Relaxed structures from a DFT study of N on O's site in amorphous In-Ga-Zn oxide (In:Ga:Zn = 2:1:2)

They can include metastable forms and reference structures, such as a clean host or a free molecule. Learned potentials proposed many of the starting structures, and made any amorphous part.

A periodic cell (Ga14In28NO90Zn28, charge +1), relaxed in r2SCAN:
161
Lattice="12.6937 0 0 0 12.6937 0 0 0 12.6937" pbc="T T T"
O 10.063 0.326 0.167
Zn 12.301 4.327 0.161
O 3.916 6.288 0.199
In 10.432 9.152 0.258
Zn 6.825 9.971 0.277
Ga 5.667 6.636 0.408
O 6.962 8.069 0.382
O 8.79 10.57 0.401
O 0.416 12.536 0.579
In 2.814 4.704 1.144
O 2.812 1.789 1.188
O 1.926 8.655 1.24
In 1.15 10.623 1.209
Ga 4.656 2.06 1.321
O 5.873 11.324 1.344
In 11.605 1.136 1.498
O 4.726 3.869 1.549
Ga 9.111 12.029 1.529
In 12.588 7.396 1.656
In 8.139 2.92 1.816
O 11.944 5.16 1.818
O 11.982 9.735 1.753
O 10.043 7.843 1.858
O 7.975 0.821 2.034
In 8.153 7.107 1.999
O 6.266 6.193 2.106
O 1.74 6.327 2.134
O 10.177 2.681 2.326
In 4.173 10.767 2.439
O 4.414 8.742 2.58
O 5.161 1.023 2.734
Ga 2.803 7.783 2.748
O 10.6 12.219 2.719
Ga 6.54 12.4 2.816
Ga 10.724 4.334 2.947
O 2.25 11.361 2.862
O 2.243 3.794 3.03
In 2.005 1.733 3.084
O 9.269 5.504 3.123
O 8.104 11.364 3.093
O 0.012 1.518 3.213
O 7.176 3.715 3.36
In 5.268 4.703 3.445
Zn 11.358 10.481 3.461
O 7.534 8.336 3.592
In 0.899 5.196 3.703
O 12.313 7.111 3.722
Zn 10.361 7.204 3.757
O 3.838 6.446 3.852
In 9.273 0.579 4.033
In 5.631 7.702 3.978
O 5.273 11.501 4.103
O 2.012 8.58 4.326
O 11.877 4.148 4.468
In 8.351 9.968 4.548
O 10.227 9.095 4.591
Zn 1.876 10.72 4.684
In 4.788 0.856 4.835
O 7.262 0.935 4.79
O 2.704 1.051 4.926
Zn 12.014 2.091 4.918
O 4.95 3.057 4.859
Zn 8.237 5.424 4.933
O 6.347 5.91 4.997
Zn 0.114 8.522 5.004
O 12.577 10.548 5.019
O 10.103 2.09 5.127
Zn 6.925 2.848 5.054
O 9.933 6.23 5.574
O 9.54 11.899 5.627
O 1.261 5.668 5.747
In 2.933 7.31 5.766
O 4.899 8.31 5.953
O 7.161 10.532 6.119
In 11.826 5.457 6.243
O 2.992 10.83 6.224
O 0.041 0.903 6.322
O 8.024 3.878 6.279
In 5.033 10.512 6.366
Ga 1.787 1.416 6.496
Zn 4.246 3.704 6.53
In 10.015 8.104 6.548
Ga 9.559 2.904 6.634
O 12.02 7.614 6.561
In 11.4 11.529 6.624
In 7.594 12.62 6.595
Zn 5.629 6.547 6.75
O 5.377 12.685 6.665
O 3.751 5.614 6.82
O 2.279 3.169 7.039
O 8.009 7.93 7.028
O 10.95 3.868 7.34
Ga 2.053 4.993 7.443
O 2.002 8.157 7.497
O 5.347 2.651 7.688
O 10.095 9.857 7.722
O 8.621 1.724 7.785
Zn 2.076 10.223 7.793
In 7.888 9.775 8.047
Zn 4.439 0.904 8.104
O 0.223 10.771 8.128
O 2.372 0.768 8.151
O 6.332 5.548 8.249
Zn 0.296 7.562 8.213
In 7.121 3.566 8.307
O 0.495 5.583 8.331
O 5.885 10.589 8.507
O 8.166 11.884 8.478
O 11.075 12.556 8.497
Zn 7.731 6.841 8.607
Zn 0.488 12.648 8.67
Ga 9.523 0.636 9.053
Zn 2.246 2.619 9.18
Zn 2.85 7.955 9.232
Zn 11.322 10.03 9.234
O 2.923 4.642 9.304
In 10.865 4.016 9.402
O 9.194 5.887 9.412
O 4.634 7.378 9.358
O 3.153 9.944 9.414
N 8.768 4.419 9.644
O 0.339 3.177 9.738
O 11.841 8.094 9.684
O 7.317 8.514 9.697
Ga 6.755 12.035 9.747
O 5.431 0.598 9.754
In 4.878 5.417 9.848
In 5.292 9.271 10.04
O 10.475 1.993 10.211
O 5.872 3.565 10.337
In 1.182 5.209 10.419
O 0.544 0.415 10.602
O 8.382 0.362 10.604
Ga 12.237 1.946 10.844
O 3.143 2.023 10.822
Ga 4.99 2.039 10.84
O 1.856 7.243 10.765
Ga 10.925 6.935 10.905
O 11.656 5.246 10.955
Zn 0.508 8.587 11.123
O 10.864 10.548 11.12
Zn 7.557 4.357 11.234
Zn 2.94 10.489 11.227
O 6.39 10.99 11.247
Zn 7.703 7.502 11.275
O 6.449 5.962 11.503
Zn 9.316 11.633 11.481
O 9.512 7.761 11.635
Zn 12.34 11.673 11.614
O 1.037 10.282 11.739
Zn 9.226 1.78 11.797
O 4.324 9.162 11.897
In 2.09 0.807 12.196
O 1.458 4.516 12.335
Zn 5.204 12.155 12.342
O 12.012 7.698 12.39
Zn 2.969 7.876 12.372
O 5.48 1.408 12.511
O 8.357 3.264 12.546
O 12.111 2.432 12.589
O 3.294 11.837 12.561

A periodic cell (Ga14In28NO90Zn28, charge +1), relaxed in HSE06:
161
Lattice="12.6937 0 0 0 12.6937 0 0 0 12.6937" pbc="T T T"
O 10.067 0.339 0.188
Zn 12.325 4.315 0.164
O 3.927 6.309 0.247
In 10.437 9.154 0.266
Zn 6.834 9.987 0.271
Ga 5.684 6.625 0.397
O 6.956 8.078 0.381
O 8.806 10.582 0.407
O 0.421 12.527 0.551
O 2.821 1.719 1.224
In 2.806 4.738 1.155
O 1.917 8.642 1.246
In 1.148 10.613 1.197
Ga 4.646 2.06 1.333
O 5.855 11.325 1.349
In 11.62 1.127 1.504
Ga 9.124 12.032 1.541
O 4.684 3.866 1.576
In 12.619 7.405 1.661
In 8.18 2.906 1.827
O 11.953 5.182 1.803
O 11.986 9.734 1.752
O 9.998 7.889 1.866
In 8.134 7.134 2.006
O 8.009 0.821 2.067
O 6.288 6.178 2.086
O 1.742 6.335 2.163
O 10.213 2.706 2.305
In 4.184 10.761 2.472
O 4.406 8.748 2.606
O 5.219 1.058 2.74
O 10.597 12.215 2.735
Ga 2.805 7.786 2.761
Ga 6.548 12.403 2.803
Ga 10.744 4.355 2.933
O 2.251 11.3 2.853
O 2.172 3.799 2.987
In 1.987 1.759 3.089
O 9.285 5.52 3.095
O 8.097 11.354 3.088
O 0.013 1.462 3.24
O 7.21 3.716 3.353
In 5.308 4.706 3.427
Zn 11.345 10.463 3.462
O 7.497 8.343 3.596
In 0.892 5.211 3.718
O 12.298 7.121 3.708
Zn 10.353 7.216 3.742
O 3.847 6.448 3.856
In 5.613 7.699 3.989
In 9.275 0.543 4.06
O 5.281 11.529 4.091
O 1.999 8.562 4.34
O 11.878 4.151 4.464
In 8.308 9.967 4.546
O 10.178 9.093 4.619
Zn 1.853 10.691 4.687
In 4.803 0.868 4.815
O 7.289 0.935 4.811
O 4.966 3.071 4.834
O 2.732 1.073 4.9
Zn 8.245 5.391 4.888
Zn 12.047 2.05 4.961
O 6.354 5.909 4.977
Zn 0.105 8.487 5.029
O 12.54 10.516 5.041
Zn 6.93 2.845 5.05
O 10.14 2.024 5.156
O 9.927 6.217 5.559
O 9.495 11.842 5.627
O 1.237 5.694 5.746
In 2.937 7.329 5.777
O 4.891 8.32 5.949
O 7.126 10.514 6.125
In 11.809 5.445 6.23
O 2.978 10.812 6.226
O 8.057 3.87 6.257
O 0.136 0.993 6.446
In 5.006 10.518 6.403
Ga 1.884 1.478 6.497
Zn 4.275 3.736 6.509
In 9.971 8.066 6.537
Ga 9.573 2.884 6.628
O 11.972 7.593 6.579
In 7.564 12.6 6.593
O 5.374 12.688 6.642
Zn 5.636 6.548 6.725
In 11.287 11.356 6.655
O 3.747 5.652 6.823
O 2.336 3.232 6.958
O 7.988 7.93 7.048
O 10.935 3.883 7.351
Ga 2.059 5.005 7.433
O 1.981 8.158 7.497
O 5.419 2.682 7.637
O 10.073 9.803 7.747
O 8.611 1.736 7.784
Zn 2.033 10.236 7.804
In 7.855 9.769 8.049
Zn 4.5 0.956 8.095
O 0.177 10.798 8.127
O 2.473 0.862 8.15
O 6.324 5.549 8.233
Zn 0.284 7.531 8.207
In 7.157 3.591 8.287
O 0.518 5.573 8.336
O 11.003 12.567 8.406
Zn 0.353 0.079 8.506
O 5.865 10.581 8.513
O 8.132 11.879 8.467
Zn 7.703 6.849 8.63
Ga 9.495 0.644 9.037
Zn 2.259 2.615 9.214
Zn 2.856 7.954 9.222
O 2.929 4.626 9.3
Zn 11.326 9.981 9.26
In 10.845 4.006 9.41
O 4.634 7.365 9.395
O 3.15 9.935 9.39
O 9.134 5.869 9.452
N 8.757 4.423 9.637
O 0.341 3.184 9.748
O 11.857 8.075 9.703
O 7.307 8.527 9.71
O 5.464 0.634 9.757
In 4.878 5.402 9.818
Ga 6.751 12.04 9.759
In 5.284 9.264 10.042
O 10.487 1.99 10.207
O 5.846 3.574 10.336
In 1.19 5.2 10.411
O 0.536 0.422 10.523
O 8.406 0.343 10.594
Ga 12.247 1.943 10.843
O 1.865 7.227 10.759
O 3.145 2.041 10.874
Ga 4.989 2.046 10.863
O 11.649 5.242 10.938
Ga 10.941 6.933 10.932
Zn 0.52 8.553 11.147
O 10.887 10.549 11.126
Zn 7.539 4.329 11.237
Zn 2.933 10.494 11.196
O 6.382 11.002 11.248
Zn 7.719 7.504 11.285
O 6.463 5.96 11.504
Zn 9.354 11.641 11.498
Zn 12.398 11.665 11.548
O 9.53 7.781 11.628
O 1.048 10.255 11.748
Zn 9.23 1.772 11.791
O 4.312 9.175 11.876
In 2.083 0.811 12.197
O 1.473 4.547 12.334
Zn 5.191 12.161 12.349
O 12.009 7.69 12.417
Zn 2.986 7.875 12.369
O 5.478 1.417 12.528
O 3.285 11.856 12.502
O 12.153 2.413 12.594
O 8.333 3.233 12.555

A periodic cell (Ga14In28NO90Zn28, net moment 1 μB), relaxed in r2SCAN:
161
Lattice="12.6937 0 0 0 12.6937 0 0 0 12.6937" pbc="T T T"
Zn 12.181 4.39 0.091
O 10.019 0.343 0.178
In 10.429 9.127 0.217
O 3.888 6.316 0.296
Zn 6.827 9.975 0.314
O 8.779 10.558 0.43
Ga 5.644 6.634 0.474
O 6.948 8.075 0.465
O 0.385 12.586 0.615
O 2.786 1.792 1.206
In 2.748 4.723 1.158
In 1.124 10.643 1.237
O 1.991 8.729 1.262
Ga 4.629 2.055 1.365
O 5.889 11.32 1.393
In 11.556 1.201 1.464
O 4.673 3.87 1.576
Ga 9.107 12.007 1.559
In 12.445 7.359 1.661
O 11.967 9.752 1.734
In 8.119 2.859 1.802
O 11.884 5.168 1.794
O 10.072 7.821 1.853
O 7.96 0.778 2.067
O 1.679 6.374 2.13
In 8.18 7.104 2.059
O 6.275 6.194 2.157
O 10.153 2.723 2.316
In 4.155 10.763 2.427
O 4.411 8.745 2.632
O 10.606 12.24 2.717
O 5.145 1 2.766
Ga 2.768 7.804 2.768
O 2.25 11.386 2.875
Ga 6.551 12.37 2.906
O 2.194 3.817 3.042
Ga 10.69 4.371 2.957
In 1.971 1.752 3.098
O 12.669 1.564 3.175
O 9.256 5.54 3.211
O 8.132 11.33 3.175
O 7.154 3.688 3.33
Zn 11.349 10.473 3.443
In 5.255 4.7 3.462
In 0.882 5.249 3.725
O 12.278 7.093 3.748
O 7.577 8.309 3.669
O 3.825 6.437 3.854
Zn 10.327 7.235 3.919
In 5.645 7.688 3.981
In 9.281 0.526 4.066
O 5.241 11.482 4.134
O 1.98 8.556 4.368
O 11.856 4.18 4.474
O 10.345 9.109 4.567
In 8.478 9.909 4.637
Zn 1.897 10.662 4.676
O 7.253 0.863 4.788
In 4.738 0.834 4.868
Zn 11.962 2.167 4.855
O 4.947 3.034 4.865
O 2.661 1.085 4.951
Zn 6.929 2.784 4.997
Zn 8.215 5.404 4.996
O 6.336 5.893 5.024
Zn 12.688 8.555 5.029
O 12.616 10.604 4.989
O 10.049 2.122 5.087
O 9.903 6.179 5.677
O 9.617 11.897 5.686
O 1.268 5.656 5.763
In 2.982 7.285 5.784
O 4.928 8.322 5.948
O 7.194 10.48 6.135
O 3.022 10.862 6.206
O 12.669 0.959 6.254
O 7.946 3.806 6.303
In 11.854 5.429 6.301
In 5.055 10.498 6.315
Ga 1.725 1.442 6.517
Zn 4.193 3.745 6.482
Ga 9.516 2.87 6.639
O 11.976 7.598 6.578
In 11.566 11.715 6.553
In 7.622 12.556 6.616
O 5.392 12.665 6.683
Zn 5.932 6.728 6.819
O 3.756 5.614 6.877
O 2.223 3.175 7.059
O 7.8 7.742 7.122
In 9.949 7.745 7.067
O 10.891 3.841 7.366
Ga 2.05 5.014 7.482
O 2.043 8.184 7.486
O 8.615 1.601 7.708
O 5.158 2.62 7.708
Zn 2.132 10.217 7.767
O 9.911 9.651 7.86
O 0.272 10.818 8.037
O 2.337 0.741 8.142
Zn 4.38 0.823 8.117
In 7.797 9.668 8.086
Zn 0.317 7.647 8.184
In 6.94 3.428 8.276
O 6.396 5.518 8.332
O 0.483 5.652 8.318
O 5.845 10.542 8.524
O 8.133 11.816 8.517
O 11.03 12.386 8.578
Zn 7.886 6.67 8.841
Zn 0.647 12.525 8.832
Ga 9.509 0.603 9.048
O 9.883 6.481 8.96
Zn 2.241 2.651 9.193
Zn 11.23 10.212 9.179
O 2.873 4.666 9.326
O 4.594 7.389 9.323
Zn 2.8 7.967 9.267
In 10.531 4.298 9.362
O 3.111 9.962 9.455
O 0.418 3.226 9.727
N 8.435 4.058 9.655
O 11.975 8.323 9.668
O 5.43 0.6 9.754
In 4.817 5.436 9.805
O 7.269 8.416 9.767
Ga 6.743 12.021 9.763
O 10.424 2.091 10.083
In 5.266 9.241 10.066
O 5.669 3.579 10.397
In 1.096 5.226 10.419
O 8.376 0.388 10.602
O 0.456 0.467 10.646
Ga 10.864 7.076 10.583
Ga 12.177 2.062 10.738
O 3.082 1.934 10.813
O 1.851 7.246 10.805
Ga 4.911 1.999 10.871
O 11.569 5.329 10.901
O 10.822 10.583 11.148
Zn 0.529 8.642 11.181
Zn 7.35 4.276 11.287
Zn 2.942 10.496 11.279
O 6.388 10.996 11.277
Zn 7.677 7.516 11.397
Zn 9.265 11.65 11.509
O 6.409 5.969 11.565
O 9.511 7.753 11.583
Zn 9.277 1.829 11.747
Zn 12.265 11.718 11.677
O 1.027 10.37 11.769
O 4.322 9.156 11.922
In 2.045 0.791 12.225
O 1.381 4.531 12.352
O 12.008 7.729 12.371
Zn 2.944 7.882 12.409
Zn 5.222 12.16 12.395
O 5.454 1.415 12.544
O 11.902 2.499 12.498
O 8.323 3.255 12.542
O 3.308 11.853 12.606

A periodic cell (Ga14In28NO90Zn28, net moment 1 μB), relaxed in HSE06:
161
Lattice="12.6937 0 0 0 12.6937 0 0 0 12.6937" pbc="T T T"
Zn 12.199 4.374 0.087
O 10.016 0.355 0.192
In 10.437 9.13 0.211
O 3.907 6.34 0.343
Zn 6.829 9.996 0.311
O 8.793 10.565 0.443
Ga 5.667 6.628 0.478
O 6.948 8.091 0.49
O 0.394 12.569 0.615
O 2.792 1.743 1.239
In 2.733 4.779 1.171
In 1.137 10.624 1.232
O 2.085 8.771 1.255
Ga 4.62 2.062 1.381
O 5.874 11.325 1.406
In 11.564 1.193 1.454
O 4.623 3.872 1.607
Ga 9.113 12.011 1.569
In 12.373 7.335 1.674
O 11.986 9.738 1.732
In 8.145 2.834 1.8
O 11.858 5.178 1.772
O 10.059 7.828 1.837
O 7.975 0.77 2.084
O 1.641 6.417 2.136
In 8.178 7.123 2.073
O 6.299 6.186 2.156
O 10.17 2.745 2.29
In 4.17 10.743 2.456
O 4.425 8.745 2.684
O 10.604 12.243 2.723
O 5.183 1.027 2.779
Ga 2.769 7.818 2.767
Ga 10.684 4.387 2.947
O 2.267 11.344 2.866
Ga 6.556 12.375 2.912
O 2.124 3.846 3.004
In 1.953 1.798 3.101
O 12.668 1.553 3.159
O 9.261 5.561 3.221
O 8.131 11.327 3.186
O 7.163 3.677 3.302
Zn 11.353 10.47 3.437
In 5.278 4.699 3.452
In 0.865 5.284 3.731
O 7.571 8.292 3.693
O 3.824 6.426 3.845
O 12.246 7.091 3.756
Zn 10.303 7.243 3.956
In 5.642 7.669 3.99
In 9.288 0.493 4.088
O 5.244 11.501 4.134
O 1.969 8.531 4.378
O 11.844 4.195 4.463
O 10.325 9.127 4.542
In 8.463 9.901 4.634
Zn 1.893 10.635 4.667
O 7.277 0.852 4.796
Zn 11.953 2.175 4.826
In 4.731 0.836 4.854
O 2.666 1.12 4.933
O 4.956 3.037 4.858
Zn 6.936 2.77 4.966
Zn 8.215 5.392 4.994
O 6.334 5.882 5.018
Zn 12.67 8.547 5.046
O 12.612 10.598 4.998
O 10.047 2.111 5.074
O 9.883 6.183 5.705
O 9.64 11.899 5.709
O 1.235 5.655 5.761
In 2.989 7.283 5.779
O 4.926 8.319 5.941
O 7.196 10.483 6.131
O 12.684 0.976 6.234
O 3.039 10.836 6.189
O 7.95 3.784 6.29
In 11.833 5.428 6.294
In 5.062 10.502 6.319
Ga 1.735 1.457 6.508
Zn 4.188 3.747 6.47
In 11.599 11.754 6.55
Ga 9.521 2.856 6.628
O 11.94 7.587 6.59
In 7.624 12.549 6.614
O 5.396 12.678 6.661
Zn 5.949 6.74 6.806
O 3.727 5.614 6.865
O 2.225 3.183 7.041
In 9.926 7.712 7.124
O 7.78 7.751 7.137
O 10.867 3.855 7.369
Ga 2.032 5.012 7.47
O 2.034 8.158 7.482
O 8.632 1.589 7.695
O 5.168 2.648 7.716
Zn 2.133 10.184 7.742
O 9.873 9.605 7.906
O 0.288 10.841 8.024
O 2.364 0.761 8.125
Zn 4.419 0.84 8.114
In 7.781 9.675 8.09
In 6.949 3.444 8.248
Zn 0.304 7.624 8.18
O 6.39 5.512 8.323
O 0.477 5.638 8.317
O 5.835 10.529 8.505
O 8.106 11.821 8.511
O 11.011 12.356 8.567
Zn 0.732 12.508 8.845
Zn 7.839 6.702 8.863
Ga 9.516 0.597 9.034
O 9.841 6.462 8.983
Zn 2.25 2.659 9.201
Zn 11.215 10.22 9.172
O 2.863 4.67 9.315
O 4.599 7.371 9.341
Zn 2.809 7.957 9.261
In 10.5 4.295 9.362
O 3.111 9.949 9.433
O 0.436 3.223 9.74
N 8.418 4.015 9.654
O 11.966 8.31 9.668
O 5.452 0.627 9.76
In 4.802 5.417 9.764
O 7.258 8.434 9.783
Ga 6.76 12.047 9.785
In 5.259 9.239 10.039
O 10.441 2.089 10.075
O 5.634 3.601 10.422
In 1.093 5.223 10.412
O 8.404 0.375 10.589
O 0.47 0.462 10.641
Ga 10.853 7.07 10.579
Ga 12.189 2.054 10.73
O 3.078 1.93 10.826
O 1.854 7.238 10.799
Ga 4.902 2.009 10.885
O 11.557 5.323 10.878
Zn 0.519 8.613 11.188
O 10.838 10.584 11.16
Zn 7.324 4.26 11.302
Zn 2.942 10.487 11.261
O 6.396 11.021 11.28
Zn 7.68 7.55 11.424
Zn 9.29 11.654 11.528
O 6.444 5.979 11.584
O 9.519 7.774 11.577
Zn 9.281 1.827 11.732
Zn 12.3 11.701 11.671
O 1.037 10.34 11.772
O 4.339 9.164 11.883
In 2.047 0.792 12.239
O 1.393 4.563 12.351
O 12.001 7.721 12.387
Zn 2.974 7.888 12.396
Zn 5.215 12.171 12.404
O 11.943 2.479 12.495
O 8.305 3.226 12.545
O 3.307 11.871 12.546
O 5.441 1.433 12.557

A periodic cell (Ga14In28NO90Zn28, charge -1), relaxed in r2SCAN:
161
Lattice="12.6937 0 0 0 12.6937 0 0 0 12.6937" pbc="T T T"
Zn 12.196 4.397 0.08
In 10.392 9.091 0.14
O 10.01 0.342 0.168
Zn 6.783 9.961 0.213
O 3.905 6.351 0.348
Ga 5.675 6.647 0.443
O 6.986 8.064 0.416
O 8.76 10.547 0.409
O 0.364 12.588 0.629
O 2.774 1.799 1.232
In 2.745 4.76 1.184
In 1.12 10.653 1.247
O 2.02 8.758 1.268
Ga 4.611 2.078 1.395
O 5.883 11.3 1.4
In 11.539 1.209 1.464
Ga 9.097 11.992 1.542
O 4.655 3.887 1.606
In 12.401 7.374 1.655
O 11.962 9.745 1.703
In 8.093 2.845 1.765
O 11.871 5.162 1.792
O 10.075 7.824 1.809
In 8.179 7.135 2.038
O 7.948 0.764 2.055
O 6.289 6.204 2.142
O 1.649 6.399 2.132
O 10.126 2.724 2.307
In 4.146 10.765 2.433
O 4.412 8.755 2.658
O 10.594 12.24 2.702
O 5.146 1.002 2.773
Ga 2.767 7.809 2.765
Ga 10.662 4.373 2.947
O 2.244 11.39 2.89
Ga 6.542 12.351 2.901
O 2.15 3.836 3.047
In 1.951 1.772 3.119
O 12.65 1.571 3.181
O 9.252 5.566 3.216
O 8.131 11.325 3.175
O 7.159 3.673 3.314
Zn 11.355 10.477 3.407
In 5.277 4.72 3.47
In 0.827 5.264 3.719
O 12.248 7.105 3.738
O 7.604 8.306 3.694
O 3.824 6.445 3.844
Zn 10.303 7.236 3.939
In 5.655 7.697 3.978
In 9.267 0.522 4.054
O 5.246 11.479 4.138
O 1.965 8.556 4.368
O 11.804 4.191 4.477
O 10.364 9.121 4.524
In 8.505 9.926 4.649
Zn 1.894 10.663 4.687
O 7.253 0.851 4.801
In 4.752 0.849 4.877
Zn 11.953 2.187 4.865
O 4.955 3.057 4.868
O 2.669 1.089 4.954
Zn 6.938 2.781 4.996
Zn 8.215 5.398 4.996
O 6.346 5.918 5.017
Zn 12.662 8.569 5.017
O 12.61 10.623 4.971
O 10.048 2.087 5.101
O 9.873 6.218 5.703
O 9.607 11.878 5.672
O 1.21 5.639 5.757
In 2.97 7.289 5.772
O 4.939 8.315 5.953
O 12.677 0.965 6.245
O 7.218 10.39 6.185
O 3.025 10.844 6.211
O 7.962 3.804 6.281
In 11.817 5.435 6.342
In 5.062 10.485 6.337
Ga 1.733 1.441 6.522
Zn 4.267 3.794 6.522
In 11.57 11.73 6.543
Ga 9.513 2.861 6.644
O 11.985 7.618 6.571
In 7.623 12.509 6.62
O 5.402 12.638 6.668
O 3.687 5.618 6.84
Zn 5.932 6.763 6.848
O 2.233 3.158 7.083
In 9.966 7.746 7.14
O 10.908 3.8 7.37
O 7.809 7.579 7.427
Ga 2.025 4.995 7.457
O 2.065 8.181 7.497
O 8.607 1.588 7.707
O 5.179 2.554 7.656
Zn 2.135 10.208 7.776
O 9.893 9.666 7.854
O 0.277 10.827 8.018
O 2.348 0.714 8.136
Zn 4.383 0.796 8.105
O 6.178 5.383 8.168
Zn 0.326 7.645 8.179
In 7.78 9.61 8.186
In 6.936 3.366 8.32
O 0.505 5.655 8.329
O 5.791 10.576 8.503
O 8.116 11.803 8.53
O 11.018 12.373 8.565
Zn 8.073 6.076 8.692
Zn 0.678 12.506 8.846
O 10.193 6.456 8.866
Ga 9.501 0.589 9.043
Zn 2.273 2.649 9.189
Zn 11.233 10.214 9.168
O 2.895 4.664 9.327
O 4.655 7.433 9.35
Zn 2.84 7.952 9.266
In 10.5 4.26 9.387
N 8.403 4.323 9.52
O 3.074 9.969 9.491
O 5.437 0.641 9.736
O 0.455 3.201 9.73
O 12.036 8.369 9.675
In 4.834 5.446 9.784
Ga 6.716 12.03 9.759
O 10.441 2.072 10.087
O 7.291 8.855 10.06
In 5.237 9.317 10.102
O 5.681 3.568 10.389
In 1.123 5.209 10.419
O 8.375 0.395 10.595
Ga 10.948 7.045 10.551
O 0.451 0.446 10.652
Ga 12.191 2.055 10.735
O 3.08 1.922 10.825
O 1.888 7.24 10.812
Ga 4.911 2.008 10.883
O 11.613 5.283 10.929
O 10.801 10.581 11.138
Zn 7.412 4.286 11.207
Zn 0.576 8.647 11.188
Zn 7.686 7.465 11.25
Zn 2.927 10.528 11.313
O 6.307 11.125 11.318
O 6.394 5.974 11.52
O 9.533 7.649 11.522
Zn 9.231 11.638 11.494
Zn 9.265 1.825 11.726
Zn 12.237 11.715 11.695
O 1.014 10.385 11.785
O 4.315 9.208 11.969
In 2.013 0.819 12.248
O 12.024 7.729 12.348
O 1.408 4.531 12.361
Zn 2.963 7.897 12.418
O 11.96 2.488 12.505
O 8.329 3.264 12.514
Zn 5.182 12.219 12.461
O 5.447 1.461 12.572
O 3.271 11.881 12.65

A periodic cell (Ga14In28NO90Zn28, charge -1), relaxed in HSE06:
161
Lattice="12.6937 0 0 0 12.6937 0 0 0 12.6937" pbc="T T T"
Zn 12.205 4.388 0.07
In 10.396 9.094 0.135
O 10.007 0.355 0.182
Zn 6.783 9.976 0.212
O 3.919 6.372 0.389
Ga 5.692 6.637 0.45
O 6.982 8.074 0.439
O 8.774 10.554 0.421
O 0.374 12.573 0.629
In 2.728 4.811 1.196
In 1.131 10.635 1.246
O 2.775 1.758 1.262
O 2.118 8.803 1.269
Ga 4.6 2.085 1.406
O 5.867 11.305 1.41
In 11.547 1.201 1.455
O 4.605 3.891 1.635
Ga 9.102 11.997 1.551
In 12.335 7.352 1.667
O 11.983 9.727 1.711
In 8.118 2.823 1.762
O 11.846 5.178 1.767
O 10.057 7.835 1.794
O 7.961 0.759 2.071
O 6.311 6.193 2.14
O 1.616 6.441 2.14
In 8.175 7.152 2.052
O 10.143 2.747 2.278
In 4.158 10.744 2.457
O 4.427 8.755 2.712
O 10.59 12.241 2.709
O 5.177 1.028 2.782
Ga 2.771 7.821 2.77
Ga 10.659 4.39 2.934
O 2.259 11.351 2.883
Ga 6.543 12.358 2.902
O 2.087 3.866 3.013
In 1.935 1.818 3.122
O 12.65 1.561 3.165
O 9.254 5.583 3.222
O 8.128 11.324 3.183
O 7.163 3.66 3.285
Zn 11.355 10.471 3.408
In 5.296 4.716 3.46
In 0.813 5.298 3.728
O 12.221 7.104 3.746
O 7.595 8.295 3.711
O 3.824 6.437 3.84
Zn 10.282 7.241 3.975
In 5.654 7.678 3.992
In 9.271 0.491 4.075
O 5.247 11.498 4.135
O 1.959 8.53 4.383
O 11.793 4.203 4.461
O 10.338 9.133 4.513
In 8.486 9.921 4.644
Zn 1.889 10.64 4.679
O 7.273 0.84 4.808
Zn 11.941 2.191 4.836
In 4.746 0.851 4.862
O 2.674 1.127 4.938
O 4.963 3.057 4.861
Zn 6.943 2.769 4.968
Zn 8.215 5.385 4.995
O 6.345 5.908 5.01
Zn 12.654 8.557 5.034
O 12.604 10.613 4.984
O 10.043 2.078 5.087
O 9.859 6.219 5.726
O 9.625 11.878 5.69
O 1.176 5.627 5.762
In 2.985 7.291 5.775
O 4.941 8.312 5.952
O 12.69 0.977 6.226
O 7.217 10.394 6.181
O 3.039 10.817 6.197
O 7.965 3.787 6.269
In 11.797 5.429 6.333
In 5.066 10.49 6.342
Ga 1.742 1.454 6.515
Zn 4.262 3.79 6.513
In 11.595 11.761 6.542
Ga 9.514 2.849 6.634
O 11.957 7.604 6.58
In 7.623 12.502 6.617
O 5.403 12.646 6.647
O 3.662 5.614 6.826
Zn 5.954 6.773 6.842
O 2.236 3.164 7.078
In 9.954 7.731 7.172
O 10.888 3.811 7.369
O 7.802 7.584 7.433
Ga 2.01 4.994 7.452
O 2.055 8.158 7.494
O 8.619 1.578 7.696
O 5.192 2.569 7.662
Zn 2.133 10.179 7.756
O 9.865 9.634 7.886
O 0.287 10.848 8.011
O 2.37 0.728 8.119
Zn 4.415 0.804 8.103
O 6.173 5.382 8.16
Zn 0.314 7.62 8.177
In 7.77 9.613 8.188
In 6.939 3.378 8.304
O 0.503 5.643 8.337
O 5.784 10.565 8.486
O 8.092 11.807 8.522
O 11.001 12.354 8.551
Zn 8.06 6.067 8.692
O 10.165 6.446 8.881
Zn 0.748 12.497 8.856
Ga 9.505 0.586 9.028
Zn 2.283 2.661 9.197
Zn 11.222 10.218 9.164
O 2.892 4.673 9.325
Zn 2.84 7.947 9.267
In 10.476 4.259 9.384
O 4.649 7.416 9.366
N 8.389 4.303 9.515
O 3.075 9.96 9.47
O 5.452 0.655 9.746
O 0.472 3.202 9.745
O 12.027 8.357 9.676
In 4.829 5.435 9.763
Ga 6.728 12.045 9.773
O 7.272 8.851 10.049
O 10.457 2.078 10.08
In 5.232 9.308 10.073
O 5.658 3.583 10.399
In 1.125 5.208 10.418
O 0.463 0.445 10.648
O 8.403 0.384 10.581
Ga 10.938 7.04 10.551
Ga 12.202 2.052 10.73
O 3.078 1.922 10.835
O 1.889 7.237 10.816
Ga 4.904 2.016 10.892
O 11.602 5.277 10.911
Zn 7.397 4.28 11.21
Zn 0.562 8.624 11.195
O 10.816 10.582 11.15
Zn 7.682 7.5 11.279
Zn 2.929 10.521 11.297
O 6.328 11.145 11.323
O 6.409 5.982 11.533
O 9.536 7.669 11.516
Zn 9.255 11.644 11.513
Zn 9.268 1.826 11.709
Zn 12.273 11.7 11.69
O 1.026 10.357 11.793
O 4.335 9.218 11.931
In 2.017 0.821 12.259
O 1.415 4.562 12.364
O 12.012 7.724 12.364
Zn 2.993 7.906 12.41
O 11.992 2.472 12.504
O 8.309 3.24 12.514
Zn 5.182 12.227 12.463
O 5.431 1.477 12.582
O 3.274 11.901 12.592
